Relaxed structures: I4/mmm BaO2(001) on P4mm BaTiO3(210)

5 cells of BaO2(001) on 2 of BaTiO3(210), with [2-10] along [001]; the film is strained by +4.9% and −4.7% in the plane and +0.4% along its normal. The learned potential PET-MAD placed the film on the substrate, for up to three pairs of terminations. DFT then relaxed up to 6 Å on each side of the interface, with the rest of the substrate held and the rest of the film rigid, and the same atoms of each slab alone.

The interface (52 Ba, 126 O and 22 Ti atoms), relaxed in r2SCAN+rVV10:
200
Lattice="8.0758 0 0 0 8.891 0 0 0 53.76" pbc="T T F"
O 1.963 1.147 7.324
O 6.001 1.147 7.324
Ba 4.011 5.435 7.457
Ba 8.049 5.435 7.457
O 3.969 2.899 8.113
O 8.007 2.899 8.113
O 1.975 7.042 8.178
O 6.013 7.042 8.178
Ti 2.055 2.573 8.301
Ti 6.093 2.573 8.301
Ba 0.012 0.02 8.756
Ba 4.05 0.02 8.756
O 1.955 4.552 8.912
O 5.993 4.552 8.912
Ti 2.047 6.312 9.888
O 3.962 6.265 9.92
Ti 6.085 6.312 9.888
O 8 6.265 9.92
O 1.974 1.81 9.963
O 6.012 1.81 9.963
O 1.954 8.04 10.806
O 5.992 8.04 10.806
Ba 0.009 3.605 10.858
Ba 4.047 3.605 10.858
Ti 2.115 0.859 11.724
O 3.939 0.886 11.686
Ti 6.153 0.859 11.724
O 7.977 0.886 11.686
O 1.971 5.321 11.725
O 6.009 5.321 11.725
O 1.974 2.667 12.595
O 6.012 2.667 12.595
Ba 0.013 7.113 12.595
Ba 4.051 7.113 12.595
O 1.974 0 13.484
O 6.012 0 13.484
Ti 2.087 4.446 13.484
O 3.953 4.446 13.484
Ti 6.125 4.446 13.484
O 7.991 4.446 13.484
Ba 0.013 1.778 14.373
Ba 4.051 1.778 14.373
O 1.974 6.224 14.373
O 6.012 6.224 14.373
O 1.974 3.556 15.262
O 6.012 3.556 15.262
Ti 2.087 8.002 15.262
O 3.953 8.002 15.262
Ti 6.125 8.002 15.262
O 7.991 8.002 15.262
O 1.974 0.889 16.151
O 6.012 0.889 16.151
Ba 0.013 5.335 16.151
Ba 4.051 5.335 16.151
Ti 2.087 2.667 17.041
O 3.953 2.667 17.041
Ti 6.125 2.667 17.041
O 7.991 2.667 17.041
O 1.974 7.113 17.041
O 6.012 7.113 17.041
Ba 0.013 0 17.93
Ba 4.051 0 17.93
O 1.974 4.446 17.93
O 6.012 4.446 17.93
O 1.974 1.778 18.819
O 6.012 1.778 18.819
Ti 2.087 6.224 18.819
O 3.953 6.224 18.819
Ti 6.125 6.224 18.819
O 7.991 6.224 18.819
Ba 0.013 3.556 19.708
Ba 4.051 3.556 19.708
O 1.974 8.002 19.708
O 6.012 8.002 19.708
Ti 2.087 0.889 20.597
O 3.953 0.889 20.597
Ti 6.125 0.889 20.597
O 7.991 0.889 20.597
O 1.974 5.335 20.597
O 6.012 5.335 20.597
O 1.973 2.716 21.524
O 6.003 2.709 21.519
Ba 4.061 7.15 21.494
Ba 0.01 7.157 21.51
O 6.014 0.036 22.285
O 1.972 0.065 22.323
Ti 2.104 4.508 22.333
O 7.972 4.444 22.441
O 3.931 4.466 22.412
Ti 6.13 4.461 22.36
Ba 0.029 1.745 23.217
Ba 4.028 1.713 23.187
O 1.963 6.218 23.243
O 6.008 6.204 23.278
O 3.957 7.983 24.093
O 5.904 3.594 24.249
Ti 6.141 7.916 24.243
O 8.018 8.002 24.154
O 1.977 3.637 24.326
Ti 2.127 7.913 24.262
O 6.064 0.901 24.857
O 1.896 0.929 25.113
Ba 8.068 5.376 25.142
Ba 4.106 5.424 25.16
Ti 6 2.412 25.735
Ti 2.176 2.599 25.819
O 1.993 7.025 25.824
O 6.053 7.173 25.858
O 3.987 2.647 26.023
O 7.72 2.837 26.054
Ba 0.342 0.028 27.018
O 1.814 3.786 27.45
O 5.989 1.285 27.58
O 1.585 2.362 27.766
O 4.946 4.85 27.799
O 8.009 6.328 27.875
O 3.072 8.566 28.069
Ba 5.65 7.475 28.514
Ba 2.448 6.161 28.623
Ba 7.35 3.842 28.674
Ba 3.938 2.165 28.773
O 6.649 1.235 28.909
O 4.858 4.856 29.282
O 8.017 6.354 29.356
O 3.416 8.482 29.506
O 0.857 0.477 31.292
O 4.065 2.276 31.315
O 7.319 3.82 31.301
O 2.411 5.611 31.294
O 5.691 7.518 31.295
Ba 6.492 1.222 31.994
Ba 4.899 4.883 31.985
Ba 0.043 6.659 31.985
Ba 3.238 8.412 32.034
Ba 1.638 3.032 32.193
O 0.84 0.39 32.779
O 4.07 2.168 32.779
O 7.3 3.947 32.779
O 2.455 5.725 32.779
O 5.685 7.503 32.779
O 6.493 1.279 34.705
O 1.648 3.058 34.705
O 4.878 4.836 34.705
O 0.033 6.614 34.705
O 3.263 8.392 34.705
Ba 0.841 0.392 35.451
Ba 4.071 2.17 35.451
Ba 7.301 3.948 35.451
Ba 2.456 5.726 35.451
Ba 5.686 7.504 35.451
O 6.493 1.279 36.197
O 1.647 3.058 36.197
O 4.878 4.836 36.197
O 0.032 6.614 36.197
O 3.262 8.392 36.197
O 0.84 0.39 38.124
O 4.07 2.168 38.124
O 7.301 3.947 38.124
O 2.455 5.725 38.124
O 5.685 7.503 38.124
Ba 6.494 1.281 38.87
Ba 1.648 3.059 38.87
Ba 4.879 4.837 38.87
Ba 0.033 6.615 38.87
Ba 3.263 8.393 38.87
O 0.84 0.39 39.616
O 4.07 2.168 39.616
O 7.3 3.947 39.616
O 2.455 5.725 39.616
O 5.685 7.503 39.616
O 6.493 1.279 41.542
O 1.648 3.058 41.542
O 4.878 4.836 41.542
O 0.033 6.614 41.542
O 3.263 8.392 41.542
Ba 0.838 0.382 42.276
Ba 4.068 2.161 42.276
Ba 7.299 3.939 42.276
Ba 2.453 5.717 42.276
Ba 5.684 7.495 42.276
O 6.49 1.277 43.023
O 1.645 3.055 43.023
O 4.875 4.833 43.023
O 0.029 6.611 43.023
O 3.26 8.39 43.023
O 0.836 0.382 44.925
O 4.067 2.16 44.925
O 7.297 3.938 44.925
O 2.451 5.717 44.925
O 5.682 7.495 44.925
Ba 6.489 1.261 45.66
Ba 1.643 3.039 45.66
Ba 4.874 4.817 45.66
Ba 0.028 6.596 45.66
Ba 3.259 8.374 45.66
O 0.835 0.375 46.42
O 4.065 2.153 46.42
O 7.295 3.931 46.42
O 2.45 5.709 46.42
O 5.68 7.487 46.42

The strained slab of I4/mmm BaO2(001) alone (30 Ba and 60 O atoms), relaxed in r2SCAN+rVV10:
90
Lattice="8.0758 0 0 0 8.891 0 0 0 32" pbc="T T F"
O 6.509 1.298 6.73
O 1.663 3.076 6.73
O 4.894 4.855 6.73
O 0.049 6.634 6.73
O 3.279 8.411 6.729
Ba 0.856 0.408 7.5
Ba 4.086 2.186 7.5
Ba 7.316 3.964 7.501
Ba 2.471 5.742 7.5
Ba 5.701 7.521 7.5
O 6.51 1.301 8.22
O 1.665 3.079 8.22
O 4.894 4.857 8.22
O 0.049 6.634 8.22
O 3.28 8.414 8.22
O 0.858 0.416 10.14
O 4.088 2.193 10.14
O 7.319 3.971 10.14
O 2.473 5.75 10.14
O 5.704 7.528 10.14
Ba 6.511 1.302 10.878
Ba 1.665 3.08 10.878
Ba 4.895 4.859 10.878
Ba 0.05 6.636 10.878
Ba 3.28 8.416 10.878
O 0.859 0.417 11.619
O 4.089 2.195 11.619
O 7.32 3.973 11.619
O 2.474 5.752 11.619
O 5.705 7.53 11.619
O 6.513 1.306 13.545
O 1.667 3.084 13.545
O 4.897 4.862 13.545
O 0.052 6.641 13.545
O 3.282 8.419 13.545
Ba 0.86 0.418 14.291
Ba 4.09 2.196 14.291
Ba 7.321 3.975 14.291
Ba 2.475 5.753 14.291
Ba 5.706 7.531 14.291
O 6.512 1.306 15.037
O 1.667 3.084 15.037
O 4.897 4.862 15.037
O 0.051 6.641 15.037
O 3.282 8.419 15.037
O 0.859 0.417 16.964
O 4.09 2.195 16.964
O 7.32 3.973 16.964
O 2.475 5.751 16.964
O 5.705 7.53 16.964
Ba 6.513 1.307 17.71
Ba 1.668 3.086 17.71
Ba 4.898 4.864 17.71
Ba 0.053 6.642 17.71
Ba 3.283 8.42 17.71
O 0.859 0.417 18.456
O 4.089 2.195 18.456
O 7.32 3.973 18.456
O 2.474 5.752 18.456
O 5.705 7.53 18.456
O 6.513 1.306 20.382
O 1.667 3.084 20.382
O 4.897 4.862 20.382
O 0.052 6.641 20.382
O 3.282 8.419 20.382
Ba 0.858 0.409 21.116
Ba 4.088 2.187 21.116
Ba 7.318 3.965 21.116
Ba 2.473 5.744 21.116
Ba 5.703 7.522 21.116
O 6.51 1.304 21.863
O 1.664 3.082 21.863
O 4.894 4.86 21.863
O 0.049 6.638 21.863
O 3.279 8.416 21.863
O 0.856 0.409 23.765
O 4.086 2.187 23.765
O 7.316 3.965 23.765
O 2.471 5.743 23.765
O 5.701 7.522 23.765
Ba 6.508 1.288 24.5
Ba 1.663 3.066 24.5
Ba 4.893 4.844 24.5
Ba 0.048 6.622 24.5
Ba 3.278 8.4 24.5
O 0.854 0.401 25.26
O 4.084 2.18 25.26
O 7.315 3.958 25.26
O 2.469 5.736 25.26
O 5.699 7.514 25.26

The interface (52 Ba, 126 O and 22 Ti atoms), relaxed in r2SCAN+rVV10:
200
Lattice="8.0758 0 0 0 8.891 0 0 0 53.76" pbc="T T F"
O 3.878 2.6 7.032
O 7.916 2.6 7.032
Ti 2.057 2.871 7.464
Ti 6.095 2.871 7.464
O 1.995 7.292 7.475
O 6.033 7.292 7.475
Ba 4.03 8.812 8.113
Ba 8.068 8.812 8.113
O 1.975 4.438 8.21
O 6.013 4.438 8.21
O 1.952 1.781 8.865
O 5.99 1.781 8.865
Ti 2.083 6.333 8.92
Ti 6.121 6.333 8.92
O 3.945 6.262 9.145
O 7.983 6.262 9.145
O 1.95 8.058 10.023
O 5.988 8.058 10.023
Ba 0.004 3.646 10.053
Ba 4.042 3.646 10.053
O 3.93 0.906 10.816
O 7.968 0.906 10.816
Ti 2.094 0.82 10.953
Ti 6.132 0.82 10.953
O 1.968 5.273 10.966
O 6.005 5.273 10.966
O 1.96 2.625 11.739
O 5.998 2.625 11.739
Ba 0.011 7.054 11.734
Ba 4.049 7.054 11.734
O 1.974 0 12.667
O 6.012 0 12.667
Ti 2.087 4.446 12.667
O 3.953 4.446 12.667
Ti 6.125 4.446 12.667
O 7.991 4.446 12.667
Ba 0.013 1.778 13.556
Ba 4.051 1.778 13.556
O 1.974 6.224 13.556
O 6.012 6.224 13.556
O 1.974 3.556 14.445
O 6.012 3.556 14.445
Ti 2.087 8.002 14.445
O 3.953 8.002 14.445
Ti 6.125 8.002 14.445
O 7.991 8.002 14.445
O 1.974 0.889 15.334
O 6.012 0.889 15.334
Ba 0.013 5.335 15.334
Ba 4.051 5.335 15.334
Ti 2.087 2.667 16.223
O 3.953 2.667 16.223
Ti 6.125 2.667 16.223
O 7.991 2.667 16.223
O 1.974 7.113 16.223
O 6.012 7.113 16.223
Ba 0.013 0 17.112
Ba 4.051 0 17.112
O 1.974 4.446 17.112
O 6.012 4.446 17.112
O 1.974 1.778 18.001
O 6.012 1.778 18.001
Ti 2.087 6.224 18.001
O 3.953 6.224 18.001
Ti 6.125 6.224 18.001
O 7.991 6.224 18.001
Ba 0.013 3.556 18.89
Ba 4.051 3.556 18.89
O 1.974 8.002 18.89
O 6.012 8.002 18.89
Ti 2.087 0.889 19.779
O 3.953 0.889 19.779
Ti 6.125 0.889 19.779
O 7.991 0.889 19.779
O 1.974 5.335 19.779
O 6.012 5.335 19.779
O 1.968 2.684 20.69
O 6.01 2.697 20.654
Ba 0.015 7.143 20.683
Ba 4.048 7.138 20.68
O 1.972 0.026 21.518
O 6.011 0.043 21.527
Ti 2.099 4.483 21.54
Ti 6.145 4.473 21.499
O 3.935 4.444 21.601
O 7.985 4.448 21.592
Ba 0.019 1.739 22.439
Ba 4.001 1.742 22.414
O 1.969 6.183 22.439
O 6.001 6.191 22.446
O 6.008 3.531 23.289
O 3.981 7.979 23.304
O 8.011 7.963 23.318
Ti 6.083 7.923 23.381
Ti 2.063 7.955 23.387
O 1.971 3.541 23.451
O 2.006 0.813 24.298
O 6.059 0.828 24.323
Ba 0.008 5.345 24.355
Ba 4.022 5.327 24.386
Ti 5.954 2.729 24.905
O 2.012 7.144 25.033
O 5.993 7.164 25.048
Ti 1.954 2.719 25.138
O 0.002 2.46 25.238
O 4.065 2.524 25.155
O 6.163 4.16 25.945
Ba 3.993 8.826 25.865
Ba 8.062 8.768 25.859
O 1.941 4.195 26.157
O 2.038 1.544 27.253
Ba 7.796 3.515 27.796
O 0.326 6.333 27.997
O 6.777 0.598 28.093
O 3.644 7.826 28.217
O 5.242 4.173 28.356
Ba 2.756 5.187 28.487
O 1.972 2.28 28.563
Ba 4.501 1.721 29.026
Ba 5.972 6.721 28.999
Ba 1.175 8.652 29.121
O 0.378 5.925 29.439
O 6.71 0.435 29.57
O 3.559 7.662 29.681
O 4.864 4.257 29.786
O 4.275 1.488 31.603
O 7.585 3.253 31.59
O 2.694 5.019 31.594
O 6.01 6.899 31.607
O 1.143 8.713 31.617
Ba 6.759 0.65 32.314
Ba 5.159 4.19 32.327
Ba 0.307 5.904 32.29
Ba 3.539 7.689 32.33
Ba 1.909 2.452 32.438
O 4.339 1.513 33.083
O 7.569 3.291 33.083
O 2.724 5.069 33.083
O 5.954 6.848 33.083
O 1.109 8.626 33.083
O 6.762 0.624 35.009
O 1.917 2.402 35.009
O 5.147 4.18 35.009
O 0.301 5.958 35.009
O 3.532 7.737 35.009
Ba 4.34 1.514 35.755
Ba 7.57 3.293 35.755
Ba 2.725 5.071 35.755
Ba 5.955 6.849 35.755
Ba 1.11 8.627 35.755
O 6.762 0.624 36.501
O 1.916 2.402 36.501
O 5.146 4.18 36.501
O 0.301 5.958 36.501
O 3.531 7.737 36.501
O 4.339 1.513 38.427
O 7.57 3.291 38.427
O 2.724 5.069 38.427
O 5.954 6.848 38.427
O 1.109 8.626 38.427
Ba 6.763 0.625 39.173
Ba 1.917 2.403 39.173
Ba 5.148 4.182 39.173
Ba 0.302 5.96 39.173
Ba 3.532 7.738 39.173
O 4.339 1.513 39.92
O 7.569 3.291 39.92
O 2.724 5.069 39.92
O 5.954 6.848 39.92
O 1.109 8.626 39.92
O 6.762 0.624 41.846
O 1.917 2.402 41.846
O 5.147 4.18 41.846
O 0.301 5.958 41.846
O 3.532 7.737 41.846
Ba 4.337 1.505 42.58
Ba 7.568 3.283 42.58
Ba 2.722 5.062 42.58
Ba 5.952 6.84 42.58
Ba 1.107 8.618 42.58
O 6.759 0.622 43.326
O 1.913 2.4 43.326
O 5.144 4.178 43.326
O 0.298 5.956 43.326
O 3.529 7.734 43.326
O 4.335 1.505 45.228
O 7.566 3.283 45.228
O 2.72 5.061 45.228
O 5.951 6.84 45.228
O 1.105 8.618 45.228
Ba 6.758 0.606 45.964
Ba 1.912 2.384 45.964
Ba 5.142 4.162 45.964
Ba 0.297 5.94 45.964
Ba 3.527 7.718 45.964
O 4.334 1.497 46.724
O 7.564 3.276 46.724
O 2.719 5.054 46.724
O 5.949 6.832 46.724
O 1.104 8.61 46.724
